Relaxed point defects in Pb2MgO5 (Cmcm)

Each is one defect in a periodic cell, named by the atoms that it adds and removes. Nearby atoms may have rearranged, and its site needn't be the most stable one. Unless it was free, the lattice is the bulk crystal's, which may come from another functional.

Cu in place of one Mg atom (CuMg9O50Pb20, charge +3, atomic moments summing to 1.8 μB), loosely relaxed in r2SCAN:
80
Lattice="0 0 -10.4585 0 10.8121 0 10.2932 5.4061 0" pbc="T T T"
Pb 2.149 6.828 -9.785
O -0.001 7.584 -9.762
Pb 8.142 12.231 -9.783
Pb 0.001 1.663 -9.712
O 2.058 2.171 -9.668
Pb 6.169 6.886 -9.723
O 8.238 7.565 -9.66
Pb 4.123 12.295 -9.725
O 4.121 7.622 -9.611
O 6.171 13.027 -9.61
O 2.022 4.808 -9.263
O 8.27 10.21 -9.265
O 6.189 4.849 -9.222
O 4.091 10.257 -9.222
O 0.089 10.442 -8.506
Cu 0 7.986 -7.858
O 8.36 13.242 -7.853
O 4.082 2.619 -7.844
O 0 2.755 -7.843
Mg 2.094 3.416 -7.845
Mg 6.063 3.427 -7.844
O 1.935 7.839 -7.85
O 6.206 8.027 -7.845
Mg 4.22 8.834 -7.844
Mg 8.196 8.82 -7.845
O 10.217 15.843 -7.196
O 6.221 4.85 -6.466
O 4.056 10.255 -6.464
O 2.041 4.808 -6.428
O 8.227 10.216 -6.431
O 4.119 7.62 -6.08
O 6.175 13.027 -6.081
O 2.054 2.162 -6.023
Pb 6.167 6.887 -5.966
Pb 10.289 7.064 -5.978
O 8.233 7.572 -6.022
Pb 4.124 12.294 -5.965
Pb 2.145 6.832 -5.912
O 0 7.598 -5.947
Pb 8.149 12.24 -5.915
O 4.121 3.244 -4.457
Pb 2.076 3.935 -4.467
Pb 6.153 3.99 -4.503
O 6.169 8.65 -4.455
Pb 8.215 9.34 -4.47
Pb 4.137 9.395 -4.5
O 10.292 8.615 -4.373
O 2.071 8.66 -4.444
Pb 0 9.201 -4.442
O 8.221 14.066 -4.446
O 0.001 0.456 -4.189
O 2.107 5.983 -3.97
O 6.113 6.02 -4.003
O 4.196 11.426 -4.003
O 8.209 11.389 -3.971
Mg -0.001 1.961 -2.618
O 2.075 2.77 -2.618
Mg 2.14 7.431 -2.617
Mg 6.136 7.445 -2.616
O 8.216 8.179 -2.617
O 4.114 8.272 -2.615
Mg 8.154 12.835 -2.617
Mg 4.156 12.852 -2.617
O 10.292 13.506 -2.614
O 6.18 13.677 -2.617
O 2.141 5.981 -1.269
O 8.152 11.385 -1.269
O 6.145 6.021 -1.23
O 4.154 11.427 -1.23
O 0.003 0.458 -1.042
O 0 3.207 -0.865
O 4.121 3.243 -0.777
Pb 2.078 3.937 -0.767
O 6.171 8.649 -0.772
O 2.072 8.66 -0.782
Pb 0 9.203 -0.788
Pb 8.218 9.338 -0.765
O 8.219 14.064 -0.781
Pb 6.152 3.991 -0.729
Pb 4.139 9.397 -0.729

Cu in place of one Mg atom (CuMg9O50Pb20, charge -3), relaxed in r2SCAN:
80
Lattice="0 0 -10.4585 0 10.8121 0 10.2932 5.4061 0" pbc="T T T"
Pb 0 1.445 -9.686
O 2.075 2.158 -9.659
Pb 2.062 6.87 -9.713
Pb 6.183 6.866 -9.725
O 4.136 7.552 -9.697
O 8.22 7.569 -9.653
Pb 4.111 12.269 -9.728
Pb 8.228 12.277 -9.711
O 6.153 12.959 -9.697
O 10.292 12.943 -9.643
O 2.112 4.814 -9.218
O 6.178 4.81 -9.219
O 0.024 10.182 -9.177
O 4.121 10.215 -9.219
O 8.194 10.222 -9.218
O 4.129 2.598 -7.84
O 0.001 2.703 -7.847
Mg 2.056 3.375 -7.838
Mg 6.151 3.359 -7.839
O 2.166 7.964 -7.839
O 6.16 8.008 -7.845
Cu 0.008 8.799 -7.832
Mg 4.14 8.766 -7.839
Mg 8.238 8.783 -7.838
O 8.122 13.371 -7.839
O 2.07 4.815 -6.457
O 6.148 4.809 -6.458
O 4.135 10.216 -6.457
O 8.223 10.225 -6.459
O 10.289 15.594 -6.488
O 0.003 7.54 -6.051
Pb 0 1.452 -5.979
O 2.081 2.168 -6.027
Pb 2.062 6.872 -5.965
Pb 6.183 6.867 -5.953
O 4.138 7.551 -5.982
O 8.214 7.572 -6.027
Pb 4.113 12.276 -5.953
Pb 8.236 12.282 -5.969
O 6.157 12.955 -5.985
Pb 2.051 3.939 -4.493
Pb 6.172 3.933 -4.488
Pb 4.117 9.337 -4.486
Pb 8.238 9.348 -4.495
Pb 10.291 14.755 -4.49
O 4.109 3.265 -4.4
O 2.062 8.655 -4.419
O 6.179 8.675 -4.399
O 10.29 8.664 -4.416
O 8.226 14.06 -4.426
O 0.003 0.584 -3.971
O 2.046 5.994 -3.989
O 6.202 5.99 -3.982
O 4.094 11.396 -3.985
O 8.252 11.404 -3.992
O 2.052 2.789 -2.61
Mg 2.047 7.439 -2.609
Mg 6.188 7.444 -2.609
Mg 10.291 7.43 -2.603
O 4.12 8.19 -2.606
O 8.241 8.2 -2.608
Mg 4.105 12.848 -2.611
Mg 8.244 12.846 -2.61
O 6.177 13.595 -2.61
O 10.291 13.593 -2.605
O 2.036 5.991 -1.231
O 6.182 5.99 -1.237
O 10.278 5.979 -1.227
O 4.109 11.391 -1.241
O 8.246 11.397 -1.231
O 0 3.25 -0.786
O 4.115 3.258 -0.818
O 2.066 8.654 -0.803
O 6.181 8.665 -0.812
O 8.229 14.057 -0.796
Pb 2.055 3.937 -0.726
Pb 6.174 3.934 -0.733
Pb 0 9.337 -0.717
Pb 4.12 9.338 -0.731
Pb 8.238 9.344 -0.723

Cu in place of one Mg atom (CuMg9O50Pb20, atomic moments summing to 1 μB), loosely relaxed in r2SCAN:
80
Lattice="0 0 -10.4585 0 10.8121 0 10.2932 5.4061 0" pbc="T T T"
Pb 0.002 1.487 -9.727
O 2.065 2.167 -9.66
Pb 2.062 6.879 -9.709
Pb 6.187 6.854 -9.743
O 4.148 7.557 -9.748
O 8.232 7.575 -9.658
Pb 4.107 12.257 -9.745
Pb 8.231 12.284 -9.708
O 6.146 12.964 -9.742
O 0 7.626 -9.51
O 2.076 4.822 -9.222
O 6.124 4.81 -9.23
O 4.146 10.214 -9.227
O 8.195 10.229 -9.22
O 10.261 15.646 -9.197
O 0 2.612 -7.843
O 4.125 2.562 -7.845
Mg 2.078 3.373 -7.844
Mg 6.117 3.363 -7.846
O 2.249 7.937 -7.844
O 6.164 7.967 -7.843
Mg 4.176 8.768 -7.843
Mg 8.212 8.779 -7.844
O 8.053 13.351 -7.846
Cu 10.285 14.299 -7.844
O 2.093 4.822 -6.466
O 6.143 4.81 -6.461
O 0.041 10.24 -6.494
O 4.167 10.214 -6.457
O 8.209 10.228 -6.466
O 10.292 13.035 -6.184
Pb 0.002 1.487 -5.961
O 2.062 2.168 -6.028
Pb 2.06 6.878 -5.98
O 8.23 7.572 -6.032
Pb 8.229 12.285 -5.983
Pb 6.186 6.854 -5.945
O 4.146 7.555 -5.94
Pb 4.104 12.26 -5.946
O 6.144 12.964 -5.948
O -0.001 3.247 -4.458
Pb 6.172 3.933 -4.499
Pb 2.055 3.962 -4.502
O 2.045 8.652 -4.455
Pb 4.124 9.337 -4.496
Pb 0.003 9.359 -4.523
Pb 8.24 9.372 -4.502
O 8.252 14.06 -4.465
O 4.102 3.251 -4.403
O 6.195 8.657 -4.402
O 1.972 6.013 -4.008
O 6.223 5.981 -3.983
O 10.273 5.994 -4.012
O 4.063 11.385 -3.985
O 8.311 11.422 -4.009
O 2.03 2.837 -2.615
Mg 6.205 7.441 -2.614
Mg 10.292 7.449 -2.616
Mg 2.03 7.452 -2.615
O 4.098 8.214 -2.614
O 8.263 8.247 -2.613
O -0.001 8.256 -2.616
Mg 4.09 12.847 -2.616
Mg 8.264 12.86 -2.617
O 6.197 13.62 -2.617
O 0.012 0.59 -1.221
O 1.993 6.013 -1.223
O 6.239 5.98 -1.246
O 4.082 11.386 -1.249
O 8.32 11.422 -1.224
O 4.1 3.249 -0.828
O 2.041 8.654 -0.771
O 6.192 8.657 -0.826
O 10.291 8.654 -0.77
O 8.249 14.057 -0.772
Pb 6.17 3.932 -0.733
Pb 2.054 3.963 -0.727
Pb 4.121 9.34 -0.731
Pb 0 9.358 -0.709
Pb 8.238 9.374 -0.725

Cu in place of one Mg atom (CuMg9O50Pb20, charge +2, atomic moments summing to 0.9 μB), loosely relaxed in r2SCAN:
80
Lattice="0 0 -10.4585 0 10.8121 0 10.2932 5.4061 0" pbc="T T T"
Pb 0.004 1.504 -9.722
O 2.054 2.16 -9.659
Pb 2.096 6.855 -9.717
Pb 6.183 6.86 -9.736
O 4.128 7.573 -9.679
O 8.245 7.563 -9.658
Pb 4.111 12.266 -9.738
Pb 8.198 12.26 -9.718
O 6.168 12.979 -9.678
O 0.002 7.608 -9.391
O 2.088 4.819 -9.219
O 6.145 4.821 -9.232
O 4.139 10.227 -9.231
O 8.195 10.223 -9.22
O 0 10.154 -9.146
O 0.001 2.582 -7.844
O 4.115 2.573 -7.844
Mg 2.092 3.368 -7.844
Mg 6.099 3.404 -7.844
O 2.139 8.039 -7.843
O 6.181 7.977 -7.844
Mg 4.197 8.809 -7.844
Mg 8.201 8.774 -7.844
O 8.153 13.443 -7.844
Cu 10.291 14.222 -7.843
O 2.083 4.819 -6.467
O 6.145 4.821 -6.455
O 4.149 10.227 -6.456
O 8.202 10.224 -6.466
O 10.285 15.562 -6.541
O -0.001 7.611 -6.295
Pb 0.003 1.506 -5.965
O 2.053 2.16 -6.03
Pb 2.096 6.857 -5.971
Pb 6.181 6.861 -5.951
O 4.127 7.573 -6.011
O 8.244 7.563 -6.031
Pb 4.111 12.266 -5.951
Pb 8.197 12.26 -5.971
O 6.167 12.98 -6.01
O -0.001 3.219 -4.452
Pb 2.056 3.949 -4.495
Pb 6.173 3.948 -4.499
O 2.023 8.629 -4.493
Pb 0 9.311 -4.508
Pb 4.123 9.356 -4.499
Pb 8.236 9.354 -4.494
O 8.27 14.031 -4.493
O 4.112 3.241 -4.421
O 6.181 8.645 -4.419
O 0.001 0.545 -4.055
O 1.953 6.003 -4.011
O 6.212 5.989 -3.989
O 4.084 11.396 -3.99
O 8.347 11.408 -4.011
Mg 0.002 2.028 -2.614
O 2.037 2.824 -2.614
Mg 2.035 7.433 -2.614
Mg 6.191 7.439 -2.614
O 0.001 8.227 -2.615
O 4.069 8.234 -2.614
O 8.256 8.226 -2.615
Mg 4.101 12.846 -2.616
Mg 8.261 12.837 -2.615
O 6.223 13.638 -2.615
O 0.005 0.544 -1.174
O 1.947 6.002 -1.219
O 6.211 5.989 -1.241
O 4.094 11.397 -1.242
O 8.355 11.408 -1.22
O 4.112 3.24 -0.808
O 6.18 8.644 -0.808
O 10.292 8.624 -0.775
Pb 2.055 3.949 -0.733
Pb 6.174 3.947 -0.73
O 2.024 8.628 -0.736
Pb 0.002 9.31 -0.72
Pb 4.123 9.359 -0.73
Pb 8.236 9.355 -0.734
O 8.271 14.033 -0.737

Fe in place of one Pb atom (FeMg10O50Pb19, charge -2, atomic moments summing to 1.9 μB), loosely relaxed in r2SCAN:
80
Lattice="0 0 -10.4585 0 10.8121 0 10.2932 5.4061 0" pbc="T T T"
Fe 10.288 6.953 -9.806
O 1.849 2.021 -9.718
Pb 6.273 6.825 -9.749
Pb 2.056 6.892 -9.731
O 8.441 7.423 -9.721
O 4.159 7.507 -9.678
Pb 4.016 12.229 -9.748
Pb 8.235 12.298 -9.726
O 6.132 12.913 -9.677
O 0 7.727 -9.612
O 2.11 4.816 -9.209
O 6.141 4.781 -9.226
O 4.158 10.187 -9.227
O 8.201 10.221 -9.209
O 10.284 16.1 -9.156
O 0.001 2.518 -7.994
O 4.025 2.563 -7.896
Mg 1.955 3.326 -7.877
Mg 6.128 3.334 -7.859
O 2.081 8.041 -7.854
O 6.269 7.968 -7.9
Mg 4.163 8.741 -7.86
Mg 8.337 8.731 -7.878
O 8.212 13.448 -7.853
Mg 10.291 14.249 -7.84
O 1.987 4.811 -6.48
O 6.131 4.785 -6.472
O 4.16 10.191 -6.473
O 8.29 10.214 -6.481
O 0.008 10.207 -6.441
O 4.151 7.533 -6.06
O 6.146 12.94 -6.06
Pb 0.003 1.451 -6.034
O 2.04 2.152 -6.04
Pb 6.208 6.843 -5.982
Pb 2.061 6.874 -5.975
O 0.001 7.568 -6.036
O 8.258 7.553 -6.045
Pb 4.088 12.249 -5.982
Pb 8.232 12.278 -5.977
Pb 6.157 3.915 -4.498
Pb 2.042 3.951 -4.509
O 10.29 8.654 -4.465
Pb 4.135 9.322 -4.499
Pb 0.001 9.357 -4.477
Pb 8.247 9.355 -4.51
O 4.088 3.234 -4.43
O 6.2 8.641 -4.429
O 2.069 8.654 -4.433
O 8.224 14.06 -4.437
O 2.085 6.007 -3.997
O 6.225 5.977 -4.007
O 10.29 6.007 -3.978
O 4.073 11.384 -4.008
O 8.223 11.412 -3.997
Mg 0.001 2.069 -2.61
O 2.002 2.831 -2.605
Mg 6.22 7.416 -2.62
Mg 2.032 7.46 -2.603
O 4.147 8.18 -2.606
O 8.291 8.237 -2.604
O 0 8.293 -2.576
Mg 4.073 12.823 -2.621
Mg 8.262 12.866 -2.603
O 6.15 13.584 -2.608
O 6.218 5.949 -1.252
O 4.073 11.355 -1.255
O 1.951 6.002 -1.228
O 8.328 11.409 -1.227
O 10.291 6.249 -1.007
O 4.053 3.21 -0.78
O 6.241 8.616 -0.783
O 2.072 8.681 -0.773
O 8.226 14.09 -0.771
Pb 2.01 3.943 -0.704
Pb 6.14 3.889 -0.722
Pb 4.155 9.299 -0.721
Pb 8.28 9.349 -0.704
Pb 0.003 9.512 -0.667
O 10.291 8.666 -0.595

Fe in place of one Pb atom (FeMg10O50Pb19, atomic moments summing to 1.9 μB), loosely relaxed in r2SCAN:
80
Lattice="0 0 -10.4585 0 10.8121 0 10.2932 5.4061 0" pbc="T T T"
Pb 6.268 6.821 -9.752
Fe 10.291 6.944 -9.816
Pb 4.017 12.228 -9.753
O 1.858 2.031 -9.73
Pb 2.058 6.891 -9.734
O 8.44 7.419 -9.732
O 4.157 7.521 -9.675
Pb 8.234 12.29 -9.73
O 6.135 12.925 -9.679
O 0 7.737 -9.613
O 2.083 4.823 -9.211
O 6.14 4.785 -9.223
O 4.148 10.193 -9.224
O 8.197 10.22 -9.211
O 0.007 10.705 -9.16
O 10.291 7.91 -7.993
O 4.028 2.542 -7.896
Mg 1.953 3.328 -7.881
Mg 6.133 3.335 -7.857
O 6.271 7.944 -7.897
Mg 4.16 8.744 -7.858
Mg 8.337 8.731 -7.877
O 2.074 8.011 -7.845
O 8.217 13.413 -7.846
Mg 10.292 14.224 -7.822
O 2 4.814 -6.482
O 6.135 4.791 -6.473
O 4.159 10.199 -6.473
O 8.292 10.219 -6.481
O 10.284 15.614 -6.443
O 4.152 7.546 -6.057
O 6.142 12.951 -6.051
Pb 0 1.453 -6.034
O 2.038 2.16 -6.04
Pb 6.207 6.839 -5.974
Pb 2.065 6.867 -5.964
O 0 7.569 -6.019
O 8.253 7.563 -6.036
Pb 4.083 12.249 -5.976
Pb 8.227 12.271 -5.964
O 0 3.242 -4.471
Pb 6.159 3.923 -4.504
Pb 2.044 3.951 -4.516
Pb 4.137 9.329 -4.506
Pb 0 9.358 -4.481
Pb 8.249 9.354 -4.517
O 4.095 3.225 -4.442
O 2.074 8.644 -4.447
O 6.198 8.631 -4.443
O 8.221 14.046 -4.442
O 0.006 0.599 -3.988
O 2.089 6.001 -3.995
O 6.219 5.975 -4.005
O 4.072 11.381 -4.008
O 8.208 11.403 -3.993
Mg 0.002 2.074 -2.614
O 2.01 2.854 -2.612
Mg 6.218 7.418 -2.619
Mg 2.037 7.462 -2.603
O 4.144 8.211 -2.606
O 0.002 8.311 -2.582
O 8.282 8.255 -2.612
Mg 4.073 12.826 -2.621
Mg 8.258 12.865 -2.602
O 6.148 13.613 -2.608
O 4.086 11.359 -1.253
O 6.216 5.95 -1.249
O 1.965 6.004 -1.224
O 8.337 11.407 -1.223
O 0.009 0.835 -1.015
O 4.054 3.206 -0.77
O 6.238 8.608 -0.771
O 2.068 8.678 -0.766
O 8.225 14.081 -0.762
Pb 2.01 3.946 -0.703
Pb 6.141 3.898 -0.713
Pb 4.153 9.309 -0.714
Pb 8.28 9.349 -0.702
Pb 0 9.509 -0.668
O 10.291 8.647 -0.613

Fe in place of one Pb atom (FeMg10O50Pb19, charge +2, atomic moments summing to 3.7 μB), loosely relaxed in r2SCAN:
80
Lattice="0 0 -10.4585 0 10.8121 0 10.2932 5.4061 0" pbc="T T T"
Fe 10.288 6.935 -9.826
O 1.825 1.987 -9.657
Pb 6.211 6.82 -9.743
Pb 2.045 6.91 -9.726
O 8.462 7.4 -9.65
O 4.13 7.541 -9.69
Pb 4.083 12.231 -9.737
Pb 8.249 12.316 -9.727
O 6.165 12.946 -9.692
O 0.001 7.788 -9.627
O 2.046 4.821 -9.233
O 6.113 4.788 -9.226
O 4.19 10.195 -9.231
O 8.233 10.226 -9.236
O 10.29 16.104 -9.223
O 0.011 2.396 -8.165
O 4.047 2.55 -7.9
Mg 6.153 3.349 -7.85
Mg 2.108 3.407 -7.855
O 6.246 7.953 -7.902
Mg 4.142 8.756 -7.854
Mg 8.186 8.807 -7.862
O 2.065 8.005 -7.842
O 8.227 13.408 -7.841
Mg 10.291 14.203 -7.805
O 2.006 4.838 -6.471
O 6.115 4.802 -6.468
O 4.159 10.211 -6.473
O 8.293 10.24 -6.475
O 10.279 15.627 -6.454
O 1.986 2.172 -6.125
O 8.311 7.577 -6.128
Pb 6.216 6.842 -5.973
O 0 7.579 -6.011
O 4.161 7.563 -6.047
Pb 4.078 12.25 -5.968
O 6.133 12.965 -6.045
Pb 0.003 1.42 -5.924
Pb 2.077 6.888 -5.948
Pb 8.216 12.289 -5.947
O 0.002 3.213 -4.466
O 4.062 3.207 -4.453
Pb 6.146 3.92 -4.504
Pb 2.036 3.968 -4.511
O 6.23 8.615 -4.459
Pb 4.148 9.329 -4.507
Pb 8.259 9.371 -4.514
Pb 10.291 14.724 -4.49
O 2.08 8.641 -4.44
O 8.212 14.042 -4.435
O 2.094 6.001 -3.984
O 6.269 5.972 -4.007
O 4.042 11.378 -4.002
O 8.204 11.402 -3.984
O 0.01 0.544 -3.937
Mg 0.001 2.036 -2.614
O 1.983 2.868 -2.595
Mg 6.232 7.415 -2.618
Mg 2.047 7.464 -2.607
O 4.168 8.216 -2.601
O 0.002 8.279 -2.59
O 8.312 8.271 -2.599
Mg 4.059 12.822 -2.613
Mg 8.249 12.866 -2.606
O 6.122 13.622 -2.597
O 1.936 6.022 -1.213
O 6.229 5.963 -1.239
O 4.048 11.369 -1.233
O 8.368 11.425 -1.213
O 10.287 6.15 -1.054
O 2.048 8.707 -0.779
O 8.242 14.112 -0.78
O 4.032 3.195 -0.737
Pb 6.14 3.909 -0.72
Pb 2.011 3.964 -0.717
O 6.259 8.599 -0.745
Pb 4.153 9.311 -0.724
Pb 8.283 9.367 -0.721
Pb 10.291 14.848 -0.719
O -0.001 3.134 -0.572

Fe in place of one Pb atom (FeMg10O50Pb19, charge +4), loosely relaxed in r2SCAN:
80
Lattice="0 0 -10.4585 0 10.8121 0 10.2932 5.4061 0" pbc="T T T"
Fe 10.091 6.737 -10.016
Pb 6.085 6.818 -9.762
Pb 2.024 6.877 -9.683
O 4.076 7.555 -9.683
Pb 4.218 12.221 -9.718
Pb 8.255 12.29 -9.685
O 1.563 1.668 -9.643
O 8.599 7.336 -9.601
O 6.206 12.976 -9.649
O 10.285 13.107 -9.599
O 10.161 15.924 -9.351
O 2.106 4.758 -9.255
O 8.351 10.172 -9.26
O 6.194 4.806 -9.233
O 4.341 10.189 -9.232
O 0.796 2.159 -8.551
O 4.013 2.533 -7.918
O 6.214 7.948 -7.928
Mg 6.198 3.385 -7.831
O 2.061 8.023 -7.836
Mg 4.103 8.777 -7.838
Mg 7.96 8.945 -7.809
O 8.235 13.429 -7.826
Mg 10.287 14.229 -7.804
Mg 2.262 3.555 -7.73
O 6.011 4.836 -6.47
O 4.099 10.247 -6.472
O 8.185 10.32 -6.467
O 1.909 4.931 -6.429
O 10.276 15.674 -6.438
O 8.396 7.632 -6.254
O 1.978 2.251 -6.064
Pb 6.243 6.852 -5.978
O 0.001 7.632 -5.982
O 4.177 7.601 -6.035
O 6.123 13.011 -6.047
Pb 2.09 6.959 -5.903
Pb 4.086 12.265 -5.932
Pb 8.209 12.351 -5.913
Pb 0.026 1.428 -5.807
O 4.051 3.223 -4.468
Pb 6.122 3.95 -4.498
Pb 2.035 4.018 -4.485
O 6.252 8.613 -4.515
Pb 4.158 9.345 -4.509
Pb 8.256 9.411 -4.525
Pb 10.284 14.733 -4.475
O 2.088 8.67 -4.402
O 10.282 8.652 -4.416
O 8.188 14.069 -4.414
O 2.217 6.024 -3.952
O 6.39 5.987 -4.02
O 4.121 11.38 -3.972
O 8.243 11.419 -3.969
O 0.026 0.542 -3.868
O 2.011 2.869 -2.597
Mg 6.25 7.418 -2.628
Mg 2.076 7.47 -2.592
Mg 10.285 7.495 -2.609
O 4.219 8.243 -2.587
O 8.269 8.277 -2.613
Mg 4.046 12.823 -2.596
Mg 8.195 12.868 -2.606
O 6.073 13.636 -2.587
O 10.29 13.611 -2.621
O 6.161 5.965 -1.25
O 1.864 6.042 -1.191
O 3.911 11.386 -1.185
O 8.253 11.45 -1.197
O 10.186 6.058 -1.134
Pb 2 4.003 -0.77
O 2.052 8.682 -0.768
Pb 8.301 9.413 -0.787
O 8.218 14.061 -0.801
Pb 10.273 14.678 -0.752
O 4.014 3.18 -0.661
Pb 6.149 3.917 -0.728
O 10.291 8.488 -0.679
O 6.294 8.581 -0.674
Pb 4.145 9.325 -0.726

Fe in place of one Pb atom (FeMg10O50Pb19, charge -4, atomic moments summing to 2 μB), loosely relaxed in r2SCAN:
80
Lattice="0 0 -10.4585 0 10.8121 0 10.2932 5.4061 0" pbc="T T T"
Fe 10.277 6.884 -9.752
O 1.983 2.116 -9.707
Pb 2.06 6.901 -9.735
Pb 6.261 6.862 -9.744
O 4.163 7.503 -9.656
O 8.316 7.515 -9.685
Pb 4.03 12.258 -9.746
Pb 8.231 12.305 -9.732
O 6.127 12.931 -9.671
O 0 7.668 -9.595
O 2.113 4.84 -9.194
O 6.155 4.803 -9.228
O 4.156 10.198 -9.232
O 8.204 10.243 -9.194
O 0.015 10.589 -9.137
O 0.006 2.469 -8.015
Mg 1.988 3.314 -7.891
Mg 6.139 3.349 -7.859
O 6.21 8.011 -7.867
O 2.081 8.061 -7.859
Mg 8.307 8.721 -7.89
Mg 4.155 8.751 -7.861
Mg 0.004 8.853 -7.859
O 8.208 13.472 -7.851
O 4.085 2.606 -7.847
O 1.974 4.785 -6.48
O 6.142 4.787 -6.47
O 4.153 10.198 -6.476
O 8.31 10.195 -6.483
O 0.01 10.19 -6.42
O 0.004 7.548 -6.055
O 4.13 7.516 -6.057
O 8.253 7.535 -6.056
Pb 0.002 1.441 -6.019
O 2.043 2.137 -6.04
Pb 2.055 6.86 -5.988
Pb 6.193 6.855 -5.985
Pb 4.102 12.26 -5.985
Pb 8.245 12.27 -5.99
O 6.166 12.932 -6.04
Pb 2.039 3.935 -4.501
Pb 6.169 3.92 -4.497
Pb 0.001 9.338 -4.454
Pb 4.121 9.324 -4.498
Pb 8.249 9.346 -4.502
O 4.096 3.257 -4.423
O 2.062 8.655 -4.427
O 6.196 8.658 -4.425
O 10.291 8.651 -4.448
O 8.226 14.069 -4.432
O 2.081 5.991 -4
O 6.217 5.984 -4.003
O 4.072 11.401 -4.01
O 8.218 11.407 -4.004
O 10.288 5.998 -3.949
O 2.01 2.804 -2.609
Mg 2.04 7.438 -2.605
Mg 6.205 7.435 -2.623
Mg 10.288 7.475 -2.574
O 0 8.203 -2.6
O 4.134 8.159 -2.618
O 8.277 8.214 -2.608
Mg 4.089 12.846 -2.624
Mg 8.254 12.85 -2.608
O 6.164 13.575 -2.625
O 6.201 5.975 -1.256
O 4.095 11.379 -1.267
O 1.981 5.981 -1.228
O 8.289 11.394 -1.232
O 10.252 6.244 -0.974
O 4.09 3.269 -0.852
O 2.09 8.666 -0.805
O 6.208 8.661 -0.838
O 8.199 14.082 -0.807
O 0.003 3.282 -0.659
Pb 2.023 3.916 -0.686
Pb 6.147 3.916 -0.735
Pb 4.142 9.319 -0.736
Pb 8.275 9.33 -0.688
Pb 0.003 9.477 -0.685

Fe in place of one Pb atom (FeMg10O50Pb19, charge -3, atomic moments summing to 2.9 μB), loosely relaxed in r2SCAN:
80
Lattice="0 0 -10.4585 0 10.8121 0 10.2932 5.4061 0" pbc="T T T"
Fe 10.29 6.876 -9.764
O 1.988 2.121 -9.699
Pb 2.064 6.895 -9.737
Pb 6.257 6.858 -9.747
O 4.161 7.525 -9.675
O 8.305 7.527 -9.703
Pb 4.034 12.263 -9.745
Pb 8.229 12.301 -9.734
O 6.13 12.933 -9.672
O 10.292 13.078 -9.606
O 2.108 4.845 -9.192
O 6.15 4.803 -9.228
O 4.153 10.209 -9.228
O 8.2 10.251 -9.192
O 10.285 15.998 -9.145
O 0.003 2.467 -7.997
O 4.084 2.592 -7.852
Mg 1.981 3.318 -7.888
Mg 6.139 3.349 -7.858
O 6.208 7.999 -7.856
O 2.082 8.05 -7.859
Mg 8.312 8.724 -7.89
Mg 4.155 8.755 -7.86
O 8.21 13.455 -7.858
Mg 10.291 14.259 -7.859
O 1.973 4.794 -6.477
O 6.139 4.793 -6.47
O 4.143 10.198 -6.47
O 8.301 10.198 -6.478
O 0 10.196 -6.424
O 0 7.557 -6.051
Pb 0.004 1.445 -6.019
O 2.046 2.143 -6.041
Pb 2.051 6.863 -5.989
Pb 6.193 6.856 -5.982
O 4.127 7.53 -6.044
O 8.254 7.545 -6.047
Pb 4.104 12.26 -5.981
Pb 8.24 12.267 -5.989
O 6.167 12.937 -6.043
Pb 2.041 3.938 -4.501
Pb 6.17 3.919 -4.5
O 10.289 8.645 -4.453
Pb 4.121 9.324 -4.5
Pb 8.246 9.344 -4.503
Pb 10.292 14.748 -4.464
O 4.098 3.245 -4.432
O 2.061 8.652 -4.436
O 6.191 8.653 -4.428
O 8.228 14.057 -4.443
O 0 0.591 -3.958
O 2.085 5.997 -4.006
O 6.221 5.986 -4.009
O 4.085 11.391 -4.008
O 8.222 11.404 -4.005
Mg 0.002 2.07 -2.579
O 2.017 2.813 -2.607
Mg 2.04 7.438 -2.607
Mg 6.204 7.434 -2.623
O 4.129 8.178 -2.624
O 8.278 8.22 -2.606
Mg 4.089 12.84 -2.623
Mg 8.253 12.845 -2.607
O 6.166 13.586 -2.623
O 10.292 13.623 -2.608
O 6.196 5.97 -1.26
O 4.094 11.377 -1.259
O 1.983 5.978 -1.23
O 8.298 11.386 -1.229
O 10.291 6.238 -0.981
O 4.093 3.251 -0.831
O 2.091 8.656 -0.787
O 6.204 8.657 -0.833
O 8.205 14.061 -0.787
O 0.001 3.27 -0.652
Pb 2.024 3.918 -0.68
Pb 6.151 3.917 -0.732
Pb 4.143 9.323 -0.732
Pb 8.271 9.325 -0.681
Pb 0.002 9.473 -0.689
